Relaxed structures from a DFT study of N on O's site in amorphous InGaZnO4

They can include metastable forms and reference structures, such as a clean host or a free molecule. Learned potentials proposed many of the starting structures, and made any amorphous part.

A periodic cell (Ga24In24NO95Zn24, charge -1), relaxed in HSE06:
168
Lattice="12.9229 0 0 0 12.9229 0 0 0 12.9229" pbc="T T T"
O 1.804 6.854 0.003
O 5.778 0.735 0.125
Ga 11.175 1.955 0.067
O 8.499 8.363 0.063
O 9.657 2.943 0.159
Ga 6.991 5.044 0.216
Ga 12.748 10.763 0.256
O 8.816 5.536 0.602
In 3.784 0.466 0.678
O 1.553 4.017 0.677
O 11.279 9.834 0.718
O 10.867 0.18 0.891
Ga 9.662 7.136 0.953
O 6.431 10.461 1.005
Ga 3.338 4.21 1.196
In 6.763 8.414 1.231
O 4.687 8.127 1.298
O 3.413 11.09 1.324
O 8.074 12.87 1.4
Ga 0.07 0.673 1.637
O 0.37 11.764 1.618
O 12.048 2.352 1.698
O 6.923 3.854 1.689
O 1.994 0.9 1.858
Zn 6.588 1.057 1.882
In 9.163 3.956 1.946
Ga 1.773 6.949 1.862
In 12.786 4.364 1.954
Ga 5.141 11.069 2.109
O 3.205 5.849 2.217
Ga 9.64 12.861 2.282
O 10.381 7.663 2.523
O 4.952 12.841 2.515
Zn 10.885 9.576 2.621
Zn 2.099 11.839 2.564
O 7.185 7.147 2.732
O 2.255 8.526 2.706
O 3.633 3.289 2.766
O 0.367 6.276 2.837
O 10.935 4.508 2.943
Ga 4.075 8.39 2.974
O 10.255 11.41 3.215
O 9.573 1.423 3.419
O 4.988 9.928 3.508
O 12.654 0.685 3.55
In 2.051 2.181 3.613
Ga 6.737 3.662 3.573
O 6.504 1.821 3.694
Zn 3.836 4.984 3.846
Zn 11.119 6.337 3.773
In 11.413 2.372 3.854
O 0.455 3.427 3.85
O 8.468 4.225 3.902
O 12.285 9.774 4.084
Ga 6.379 6.628 4.249
Zn 1.334 9.394 4.193
O 5.692 4.914 4.326
O 1.665 11.302 4.305
Zn 4.985 0.672 4.385
O 4.654 7.434 4.415
O 8.16 9.649 4.612
In 12.45 11.884 4.598
O 3.122 1.018 4.776
Zn 8.123 1.261 4.797
Zn 1.001 6.312 4.777
Zn 9.231 11.219 4.853
Zn 6.18 9.757 5.003
O 2.751 5.5 5.39
O 10.4 7.525 5.376
O 12.269 5.661 5.494
Zn 9.273 3.924 5.643
O 1.563 8.033 5.58
Ga 8.694 8.226 5.62
Zn 11.659 8.945 5.665
O 7.265 7.09 5.772
O 4.914 12.331 5.818
O 11.056 2.931 5.853
Zn 12.866 3.862 5.926
Zn 3.442 7.37 5.911
O 8.117 12.515 5.853
O 7.814 2.716 6.021
O 10.856 11.756 6.033
In 2.757 12.283 5.993
O 1.702 3.039 6.407
O 0.613 12.81 6.409
Ga 2.863 4.38 6.849
Zn 11.008 6.206 6.851
N 5.948 9.841 6.881
Zn 6.444 11.771 6.862
O 2.481 10.489 6.978
O 4.528 3.767 7.334
Zn 1.289 9.064 7.284
O 12.318 9.611 7.315
O 9.699 4.826 7.43
O 8.79 8.667 7.422
Zn 4.184 9.963 7.578
In 9.368 12.448 7.586
Ga 7.658 2.248 7.737
O 4.046 7.74 7.695
In 12.353 11.716 7.748
In 0.978 1.608 7.773
In 6.655 8.146 7.806
O 2.891 0.667 7.909
O 6.293 1.065 8.014
O 12.743 3.549 8.13
O 9.28 1.501 8.204
In 10.832 2.846 8.228
In 4.454 1.954 8.337
O 2.264 5.392 8.294
O 11.346 7.204 8.421
O 12.037 0.908 8.551
Zn 5.748 4.663 8.626
O 6.885 6.243 8.637
In 10.432 9.126 8.594
O 7.637 11.833 8.686
Ga 8.492 5.241 8.79
O 10.542 11.242 8.793
O 7.49 3.664 8.894
Ga 2.934 7.016 8.925
O 1.418 8.092 9.047
Zn 0.775 4.643 9.304
O 4.056 10.843 9.372
O 0.835 11.74 9.461
Ga 12.679 7.509 9.614
Ga 6.495 0.023 9.726
In 2.889 12.538 9.822
O 4.7 3.563 10.019
O 6.348 8.748 9.96
O 4.745 0.777 10.103
O 1.503 1.469 10.123
O 10.298 3.696 10.159
Zn 8.12 10.662 10.168
O 9.086 8.984 10.26
O 8.963 6.018 10.391
O 11.911 9.013 10.364
In 12.597 0.424 10.524
O 12.79 5.936 10.546
O 3.738 6.503 10.498
Ga 5.199 10.066 10.547
Zn 0.452 10.225 10.516
O 7.392 1.223 10.797
O 1.85 4.307 10.993
Ga 3.682 4.711 10.966
In 7.671 7.51 11.009
O 6.398 11.432 11.003
In 8.765 2.676 11.121
O 10.568 1.087 11.311
In 10.726 5.394 11.398
In 5.604 2.227 11.582
O 11.989 11.622 11.665
O 7.038 3.763 11.83
O 4.066 9.303 11.808
In 10.314 9.202 11.932
O 9.044 11.181 11.924
O 2.921 12.284 11.932
In 1.71 2.425 12.004
Ga 0.834 5.442 12.21
Ga 10.334 12.371 12.159
O 1.211 9.929 12.296
O 10.819 7.197 12.423
O 0.051 1.321 12.517
O 6.357 6.72 12.5
In 4.093 7.212 12.488
Ga 2.919 10.534 12.549
O 3.641 2.408 12.702
O 4.246 5.024 12.705
O 12.157 4.703 12.805
Zn 7.224 11.905 12.818
